Relaxed structures from a DFT study of the gas-phase protolysis TiBr4 + CH3CH(CH3)OH → Ti(CH3CH(CH3)O)Br3 + HBr

They can include metastable forms and fragments. Learned potentials proposed many of the starting structures.

A free molecule (3 Br, 3 C, 7 H, 1 O and 1 Ti atoms, singlet), relaxed in ωB97X-D3(BJ):
15
pbc="F F F"
Ti 1.043 -2.001 0.57
Br 0.154 -3.862 1.662
Br 2.775 -1.055 1.812
Br 1.825 -2.558 -1.555
C -0.728 0.592 -1.481
H -1.176 -0.27 -1.996
H -1.268 1.502 -1.784
H 0.322 0.684 -1.802
C -0.807 0.422 0.027
H -1.858 0.302 0.341
C -0.153 1.549 0.81
H -0.67 2.498 0.603
H 0.904 1.654 0.521
H -0.201 1.353 1.891
O -0.164 -0.81 0.38

The reactants' complex (4 Br, 3 C, 8 H, 1 O and 1 Ti atoms, singlet), relaxed in ωB97X-D3(BJ):
17
pbc="F F F"
Ti -0.244 -2.383 -0.804
Br 1.995 -2.354 -0.12
Br -0.916 -1.727 -2.994
Br -1.728 -2.344 1.007
Br -0.392 -4.662 -1.258
C -1.058 1.448 0.902
H -0.841 2.046 1.8
H -1.333 2.144 0.091
H -1.915 0.794 1.114
C 0.16 0.625 0.517
H 0.399 -0.091 1.315
C 1.387 1.453 0.173
H 2.223 0.802 -0.118
H 1.693 2.053 1.044
H 1.17 2.147 -0.657
O -0.175 -0.227 -0.614
H -0.425 0.279 -1.398
